Relaxed structures: amorphous Sn52Ge26In14Zn8 oxide

A learned potential made each cell by melting and quenching, and DFT then relaxed it at 0 K.

A cell of the glass, with its volume free (Ge9In4O63Sn18Zn3), relaxed in r2SCAN+rVV10:
97
Lattice="10.7427 0 0 0 10.7427 0 0 0 10.7427" pbc="T T T"
O 7.566 2.822 0.017
Sn 7.599 6.544 0.027
Sn 8.657 1.17 0.21
O 3.055 4.738 0.374
Sn 1.796 6.289 0.55
O 0.678 3.893 0.665
Sn 10.12 8.514 0.665
O 5.768 6.046 0.786
O 9.919 10.608 1.048
O 8.23 8.048 1.171
Sn 2.257 2.793 1.323
O 8.105 5.033 1.42
Sn 4.9 0.017 1.454
O 7.039 0.157 1.481
Sn 6.267 4.042 1.466
O 0.033 6.354 1.547
O 4.065 1.874 1.709
O 9.481 2.277 1.948
Sn 9.976 4.466 1.884
O 1.41 1.099 2.003
O 2.762 6.996 2.211
Zn 6.918 8.768 2.212
O 5.038 8.936 2.218
Ge 10.499 0.831 2.52
O 0.336 8.944 2.451
O 6.583 2.591 2.828
O 4.87 4.404 2.935
Ge 1.795 8.236 3.039
O 2.429 3.619 3.161
Sn 7.315 0.785 3.422
O 9.193 0.054 3.51
O 2.748 9.708 3.495
O 5.277 0.488 3.569
Sn 4.476 2.473 3.613
O 10.508 4.388 3.792
In 3.341 5.575 3.88
O 7.185 9.267 4.082
O 8.819 6.766 4.163
Zn 4.929 9.26 4.24
O 0.475 1.122 4.359
O 1.591 7.215 4.454
Ge 2.016 0.133 4.637
O 2.99 1.556 4.835
O 4.388 7.065 4.836
In 1.19 3.141 4.947
O 7.615 4.508 4.942
Ge 8.173 8.124 5.039
O 7.821 1.423 5.231
Sn 9.403 5.212 5.312
O 5.208 2.729 5.429
O 2.836 4.313 5.624
O 9.749 8.793 5.566
In 9.541 0.169 5.691
O 1.378 9.913 5.922
Sn 7.092 3.06 6.065
Sn 0.84 7.986 6.121
O 4.529 9.429 6.118
O 10.111 3.36 6.159
O 6.929 7.684 6.186
O 0.183 6.045 6.396
Ge 4.29 7.753 6.456
Sn 3.987 3.273 6.967
O 8.078 10.147 7.052
O 10.607 1.043 7.212
O 2.641 7.64 7.232
O 8.514 5.966 7.315
O 2.389 2.198 7.634
O 5.934 3.824 7.564
O 5.123 6.763 7.683
Ge 6.939 6.825 7.741
O 8.075 2.558 7.8
Ge 9.869 2.527 7.887
O 0.351 8.072 8.102
O 4.896 1.597 8.166
O 3.509 4.594 8.407
Sn 10.26 6.1 8.361
O 10.467 4.043 8.64
Ge 7.938 9.758 8.691
O 2.031 9.961 8.807
Zn 0.162 10.656 8.811
Sn 3.267 0.788 9.006
Ge 2.045 8.076 8.969
O 7.17 8.163 9.015
Sn 6.425 2.514 9.129
In 1.734 3.813 9.201
O 6.707 5.665 9.187
O 1.292 5.964 9.312
O 10.036 1.634 9.546
O 7.275 0.458 9.561
O 9.464 9.56 9.613
Sn 4.609 5.561 9.78
O 3.398 7.256 9.963
O 9.431 6.731 10.051
O 2.323 2.075 10.209
O 5.263 3.635 10.429
O 4.367 10.568 10.353
O 1.227 8.233 10.667

A cell of the glass, with its volume free (Ge9In6O66Sn18Zn3), relaxed in r2SCAN+rVV10:
102
Lattice="11.0096 0 0 0 11.0096 0 0 0 11.0096" pbc="T T T"
O 2.194 6.769 0.104
Ge 10.932 10.508 0.121
Sn 8.957 1.986 0.218
Sn 9.688 5.125 0.516
In 3.735 8.166 0.487
O 9.376 0.105 0.663
O 1.033 0.797 0.651
O 7.729 5.576 0.773
O 0.083 8.97 0.925
O 10.448 3.302 0.971
Sn 2.993 0.285 1.056
O 5.388 3.729 1.071
O 2.204 3.993 1.123
Sn 6.586 7.06 1.58
O 4.85 0.487 1.801
O 4.583 6.541 1.756
Sn 6.145 2.01 1.861
O 10.581 6.316 1.887
In 1.74 5.874 1.952
O 8.191 8.293 2.02
O 2.851 9.423 2.071
O 8.215 2.237 2.157
Sn 0.989 2.627 2.189
Sn 10.191 8.536 2.618
O 2.515 1.462 2.663
O 5.807 8.567 2.8
O 7.066 0.175 2.914
Ge 7.332 9.444 3.228
Ge 8.751 0.895 3.314
O 0.957 4.341 3.302
O 10.558 1.674 3.352
O 9.182 10.134 3.413
O 6.589 6.045 3.535
O 2.664 7.106 3.468
Zn 4.204 0.732 3.638
O 5.632 2.529 3.718
Zn 10.281 5.571 3.774
Sn 4.651 6.54 3.791
Ge 2.498 8.914 3.839
O 0.739 9.087 3.857
O 3.851 4.707 4.243
O 9.712 7.485 4.238
O 9.118 4.223 4.473
O 3.829 9.986 4.462
O 8.541 1.428 4.96
O 7.142 9.178 5.029
Ge 4.758 3.304 5.079
O 3.798 1.722 5.186
Sn 10.114 2.643 5.155
In 7.504 5.237 5.257
O 0.381 5.887 5.306
In 2.039 4.783 5.374
O 4.638 7.549 5.521
O 1.068 2.891 5.576
Sn 0.185 7.788 5.736
O 2.117 8.334 5.758
Sn 5.258 9.554 5.89
O 5.948 4.184 6.036
O 5.913 0.417 6.268
O 8.347 6.72 6.46
O 10.096 9.293 6.475
Sn 2.414 1.785 6.598
O 3.446 3.586 6.624
Sn 8.205 8.761 6.82
O 1.348 0.144 6.983
O 10.117 1.926 7.019
O 2.508 6.027 7.064
Ge 3.35 7.636 7.058
O 3.875 9.39 7.307
O 9.535 4.345 7.525
O 6.338 8.784 7.491
Ge 6.907 0.72 7.661
O 11.003 6.995 7.742
O 8.3 10.657 7.726
In 10.393 0.001 7.764
O 7.475 2.376 7.918
Zn 4.119 4.854 7.959
O 4.691 6.733 8.026
O 3.286 1.152 8.302
Ge 9.159 2.815 8.265
Sn 9.221 6.164 8.279
In 2.407 10.151 8.625
O 2.377 8.028 8.66
O 8.365 7.944 8.811
O 7.282 5.581 8.922
Sn 6.294 7.377 9.009
O 5.849 0.409 9.072
O 5.074 3.313 9.14
Sn 1.453 6.334 9.124
Ge 4.622 1.606 9.35
O 2.495 4.603 9.308
O 9.827 1.646 9.436
O 0.348 10.204 9.445
O 10.552 5.864 9.923
O 8.681 3.815 10.162
O 5.058 5.528 10.337
Sn 6.626 4.22 10.371
O 3.326 10.034 10.526
O 3.674 1.908 10.82
O 6.946 2.099 10.928
Sn 3.708 4.102 10.881
O 5.883 8.058 10.863

A cell of the glass, with its volume free (Ge9In4O63Sn18Zn3), relaxed in r2SCAN+rVV10:
97
Lattice="10.8347 0 0 0 10.8347 0 0 0 10.8347" pbc="T T T"
O 3.454 1.505 0.02
Zn 1.489 2.102 0.117
Sn 9.214 8.921 0.119
O 4.683 9.764 0.548
O 8.622 6.994 0.663
Ge 4.019 8.201 0.713
O 0.291 8.552 0.662
O 5.435 7.036 0.82
O 3.529 5.009 0.881
O 6.689 0.776 0.956
O 10.331 4.316 1.189
Sn 4.68 0.781 1.348
O 0.837 1.936 1.933
O 8.386 9.238 2.049
Sn 5.036 5.206 2.056
O 3.035 8.02 2.164
O 5.346 3.177 2.425
O 6.959 5.346 2.413
O 8.413 1.943 2.547
In 0.932 8.243 2.622
Sn 7.675 0.087 2.827
O 3.271 0.467 2.778
Sn 10.202 3.159 2.75
In 8.235 6.985 2.89
O 5.677 0.256 3.05
O 10.268 6.894 3.237
Sn 7.082 3.416 3.374
Sn 1.424 0.822 3.587
O 0.41 9.979 3.599
O 8.865 4.266 3.78
O 4.243 5.879 3.756
Zn 3.64 7.715 4.123
Ge 4.269 10.737 4.25
O 10.642 1.914 4.338
O 7.036 7.614 4.406
O 0.58 4.47 4.492
O 1.743 7.532 4.601
O 4.93 9.108 4.583
O 2.191 2.238 4.894
O 7.509 10.472 4.85
O 6.422 4.723 5.01
O 2.66 10.461 5.008
O 7.446 2.379 5.104
Sn 0.067 6.347 5.098
O 4.821 1.248 5.257
Ge 4.864 5.365 5.362
Ge 6.67 8.966 5.407
Ge 0.644 3.035 5.567
O 8.976 6.101 5.882
O 10.291 8.223 5.909
In 1.183 9.294 5.864
In 8.26 4.223 5.967
O 3.82 4.237 6.084
O 4.64 6.911 6.212
Sn 6.642 1.149 6.412
Sn 3.516 2.325 6.453
O 9.96 3.093 6.564
O 5.845 10.04 6.817
O 0.495 0.112 6.913
O 1.616 3.278 7.08
O 0.388 6.068 7.144
O 7.613 8.463 7.074
O 5.273 2.172 7.549
Sn 9.365 7.368 7.458
O 8.205 0.808 7.656
O 2.121 8.283 7.681
O 2.952 1.016 7.929
O 7.656 3.609 7.858
Sn 3.769 7.249 7.989
Sn 9.411 2.275 8.332
Ge 6.576 9.313 8.349
Ge 1.319 0.425 8.396
Sn 1.096 4.726 8.451
O 3.049 5.475 8.459
O 5.421 8.002 8.785
O 8.454 6.3 8.896
O 10.099 8.546 9.002
O 10.137 4.028 9.122
O 6.19 0.049 9.237
Zn 4.479 1.212 9.161
O 5.631 5.318 9.15
O 0.266 1.576 9.254
Ge 6.834 3.779 9.397
Sn 1.177 8.217 9.628
O 1.681 10.154 9.691
O 2.1 3.532 9.783
O 8.023 2.357 9.944
Sn 3.899 4.334 9.928
O 0.556 6.214 9.88
O 7.449 8.703 9.872
O 5.393 2.962 10.073
Sn 6.819 6.742 10.105
O 3.101 7.649 10.124
Ge 7.51 0.708 10.259
O 9.066 0.01 10.54
Sn 9.598 5.365 10.544
O 7.562 4.799 10.688

A cell of the glass, with its volume free (Ge9In6O65Sn18Zn2), relaxed in r2SCAN+rVV10:
100
Lattice="10.9546 0 0 0 10.9546 0 0 0 10.9546" pbc="T T T"
In 3.608 3.901 0.013
O 8.993 6.689 0.078
O 0.94 0.167 0.407
O 3.217 6.017 0.444
O 2.245 8.89 0.469
Sn 10.357 1.73 0.631
O 4.988 8.564 0.553
Sn 7.337 2.955 1.006
O 5.381 3.261 0.989
Sn 10.356 5.438 1.001
O 7.331 9.379 1.203
O 1.192 4.612 1.391
O 6.513 6.17 1.428
O 3.792 0.042 1.536
O 9.478 3.607 1.459
Ge 2.221 10.333 1.527
O 6.564 1.082 1.604
O 2.954 2.848 1.699
Ge 2.283 6.265 1.932
O 9.468 0.392 1.995
O 0.648 7.026 2.011
Ge 7.777 10.869 2.044
Sn 5.668 7.771 2.232
In 4.633 1.733 2.296
O 0.54 2.008 2.338
Ge 1.626 3.434 2.769
O 9.469 5.751 2.828
O 3.677 7.337 2.826
O 9.379 8.507 2.866
O 7.397 3.327 3.048
O 1.507 9.986 3.081
O 2.638 5.123 3.254
Ge 10.334 7.202 3.511
Sn 9.278 3.832 3.634
In 10.873 0.422 3.685
O 7.404 10.678 3.758
O 0.314 4.187 3.969
O 6.339 8.231 3.958
O 5.516 5.203 4.281
O 4.97 2.141 4.384
O 2.366 2.879 4.377
Sn 8.216 8.941 4.498
Zn 2.728 9.278 4.532
O 4.067 10.708 4.481
O 9.747 2.065 4.593
Sn 3.824 6.06 4.572
O 0.49 7.06 4.866
O 9.874 10.087 4.946
Sn 6.37 3.557 4.973
O 8.847 7.119 5.065
In 5.98 0.158 5.333
O 1.295 0.75 5.369
Sn 3.207 1.328 5.439
O 8.309 4.14 5.41
O 3.698 7.732 5.573
Sn 1.133 3.777 5.81
O 7.071 1.858 5.972
O 2.692 5.224 6.138
O 1.731 9.199 6.195
O 7.22 9.63 6.289
Sn 9.001 2.304 6.451
Sn 10.15 6.85 6.527
In 0.162 10.443 6.617
O 10.74 4.929 6.729
O 4.504 0.62 6.937
O 5.564 4.014 6.918
O 2.725 2.717 6.957
O 0.121 2.546 7.169
Sn 2.463 7.701 7.204
O 9.26 0.511 7.331
O 9.76 8.847 7.309
Ge 8.402 9.94 7.586
Sn 3.739 4.55 7.805
O 0.666 7.141 7.957
O 8.523 3.368 8.098
O 9.09 6.416 8.255
O 3.676 6.529 8.317
O 0.918 0.16 8.492
Zn 10.244 4.212 8.629
Ge 4.712 0.722 8.707
Sn 1.568 2.087 8.689
Sn 6.64 3.531 8.654
O 2.667 8.869 8.852
O 6.126 1.684 9.097
O 2.369 3.95 9.188
O 5.086 10.05 9.233
O 8.016 9.927 9.26
O 4.986 4.406 9.399
Ge 10.278 7.042 9.384
O 3.287 1.357 9.519
O 6.518 7.313 9.723
Sn 1.17 9.713 9.876
O 0.138 2.656 9.981
O 0.035 5.516 10.03
O 10.561 8.579 10.133
In 3.726 7.641 10.167
Sn 6.526 9.274 10.318
O 7.48 4.46 10.388
Ge 7.299 6.194 10.818
O 8.487 1.755 10.855

A cell of the glass, with its volume free (Ge9In4O63Sn18Zn3), relaxed in r2SCAN+rVV10:
97
Lattice="10.6596 0 0 0 10.6596 0 0 0 10.6596" pbc="T T T"
O 9.568 0.563 0.152
O 5.974 0.256 0.291
O 3.287 0.454 0.307
Sn 7.285 4.235 0.328
Ge 2.64 4.498 0.53
O 0.983 4.788 0.84
O 9.097 3.338 0.894
O 3.446 6.035 0.915
Sn 4.702 1.768 1.043
Zn 0.269 7.618 1.016
In 4.495 9.457 1.11
O 7.654 6.108 1.288
O 3.301 3.152 1.437
O 6.473 2.746 1.511
O 5.288 7.57 1.603
Sn 0.549 0.652 1.662
O 0.476 9.253 2.167
Sn 8.091 1.967 2.422
O 10.079 6.535 2.379
In 10.379 4.437 2.46
O 4.72 0.331 2.607
O 0.525 2.48 2.63
O 5.189 4.937 2.748
O 7.698 8.744 2.687
O 9.448 0.565 2.762
Sn 3.988 6.513 2.913
O 3.103 8.291 2.959
O 2.108 0.359 3.066
O 8.488 3.694 3.195
Sn 8.298 6.931 3.192
Zn 2.168 3.111 3.252
O 7.187 0.834 3.82
O 2.656 5.019 3.813
Sn 1.547 9.179 3.927
O 3.827 2.433 3.976
Ge 3.699 0.667 4.052
Sn 8.545 9.899 4.066
Sn 4.792 4.205 4.525
O 7.398 5.823 4.473
O 10.301 4.846 4.632
O 8.982 8.038 4.846
O 6.492 3.317 4.982
O 4.697 6.225 5.012
Sn 8.423 4.241 5.117
Zn 1.33 5.649 5.149
O 1.107 7.612 5.132
O 10.484 10.082 5.087
O 2.828 10.248 5.266
O 1.535 2.133 5.445
O 4.981 0.5 5.488
Sn 6.813 1.505 5.752
O 8.783 2.269 5.779
O 7.786 10.347 6.013
In 10.502 1.214 6.169
O 4.011 3.723 6.349
Sn 10.241 8.088 6.38
O 4.012 8.333 6.44
O 6.66 7.86 6.517
Ge 2.396 3.063 6.62
Ge 5.134 6.997 6.55
Ge 4.145 10.034 6.69
O 1.453 4.513 6.83
O 7.898 4.637 7.026
Ge 7.237 9.282 7.396
O 6.113 2.171 7.492
O 10.267 6.302 7.461
O 2.38 6.89 7.682
O 8.78 8.456 7.845
O 0.525 9.147 7.775
O 5.646 10.124 7.84
O 5.124 5.929 7.903
O 2.817 2.189 8.064
Ge 9.062 5.196 8.108
O 3.011 10.174 8.107
O 10.577 1.114 8.308
In 4.846 3.946 8.35
Sn 1.306 5.526 8.603
O 7.94 10.541 8.689
O 10.322 4.117 8.837
Sn 2.187 8.407 8.907
Sn 6.418 1.114 9.166
Sn 9.809 9.817 9.251
Sn 2.117 0.883 9.363
O 2.841 4.47 9.427
O 7.78 2.729 9.535
O 8.302 5.672 9.623
O 4.998 2.459 9.807
Sn 9.82 2.381 9.86
O 6.421 7.748 9.892
O 1.038 7.058 9.975
O 3.88 8.179 10.071
O 1.136 9.854 10.084
O 5.576 5.08 10.323
Ge 7.928 7.208 10.536
Ge 4.968 6.796 10.616
O 9.253 8.322 10.606
O 1.055 2.012 10.653

A cell of the glass, with its volume free (Ge9In6O66Sn18Zn3), relaxed in r2SCAN+rVV10:
102
Lattice="11.0839 0 0 0 11.0839 0 0 0 11.0839" pbc="T T T"
O 5.546 0.538 0.081
O 8.614 1.412 0.198
O 3.091 6.341 0.214
Sn 1.131 7.053 0.211
Sn 7.344 7.889 0.502
O 0.537 1.921 0.602
Sn 9.142 5.039 0.645
O 0.66 8.876 0.739
O 5.622 6.793 0.76
O 8.888 9.243 0.928
Sn 4.507 10.232 0.997
O 2.69 0.231 1.099
In 7.584 11.075 1.132
O 7.394 4.047 1.423
O 2.361 3.793 1.485
O 4.81 4.449 1.482
O 6.321 9.414 1.478
Ge 3.139 5.34 1.73
O 8.069 6.61 1.943
Ge 10.423 9.039 1.852
O 1.437 6.221 1.997
O 10.304 4.437 2.177
Sn 0.726 2.958 2.289
O 10.894 10.594 2.586
O 5.394 1.857 2.875
O 3.908 9.928 2.861
Sn 6.072 3.998 3.015
O 10.085 7.682 2.977
Sn 1.918 10.629 2.956
O 7.962 0.306 3.15
O 2.303 1.688 3.268
O 3.656 6.178 3.314
Sn 0.048 5.952 3.403
O 1.592 8.704 3.38
Zn 3.445 8.125 3.555
O 10.734 1.981 3.704
Ge 8.187 6.858 3.662
Ge 3.888 2.104 3.833
O 1.153 4.207 3.929
O 6.92 5.529 4.145
O 4.184 3.816 4.169
In 9.812 0.14 4.396
Sn 6.553 0.863 4.448
O 7.116 2.967 4.442
O 7.684 8.317 4.42
O 9.377 5.809 4.518
O 1.192 6.579 4.87
Sn 2.718 5.194 4.968
O 1.961 10.845 4.955
O 5.825 10.195 5.147
O 4.519 1.231 5.24
Sn 8.239 4.332 5.416
O 10.237 9.499 5.434
In 0.533 2.644 5.48
In 1.041 8.733 5.511
O 3.544 8.722 5.561
O 8.107 0.886 5.704
Ge 6.787 8.896 5.822
O 9.951 3.751 6.217
O 10.651 1.012 6.344
O 2.038 3.852 6.315
O 4.205 5.758 6.273
Sn 3.438 10.84 6.338
O 5.841 7.651 6.589
Ge 4.009 7.507 6.777
O 2.135 7.089 6.944
O 2.335 1.33 7.167
O 7.523 4.748 7.167
O 7.621 9.579 7.226
O 1.787 9.842 7.354
Sn 8.634 0.292 7.498
In 5.563 4.741 7.584
Sn 0.637 0.392 7.934
O 4.541 2.991 7.864
O 10.806 5.68 8.014
O 4.618 10.858 7.991
O 8.796 2.287 8.227
Sn 2.541 3.117 8.185
Sn 10.08 3.861 8.279
Ge 1.363 6.224 8.254
O 3.998 8.103 8.438
O 0.559 2.605 8.522
Zn 6.178 9.822 8.588
O 10.039 10.727 8.659
O 7.131 0.657 8.941
O 2.359 4.961 8.934
Zn 2.403 9.305 9.175
In 5.093 1.476 9.294
O 5.17 5.581 9.435
O 1.382 7.579 9.409
O 1.51 11.039 9.728
Ge 8.05 2.21 9.868
O 6.478 3.126 9.943
O 6.349 8.498 9.922
O 3.103 2.155 9.994
O 9.211 3.744 10.147
Sn 4.59 7.383 10.202
O 7.795 6.053 10.58
O 3.564 9.004 10.843
Ge 1.903 1.191 10.906
Sn 6.162 4.866 11.043
O 10.502 6.217 10.987
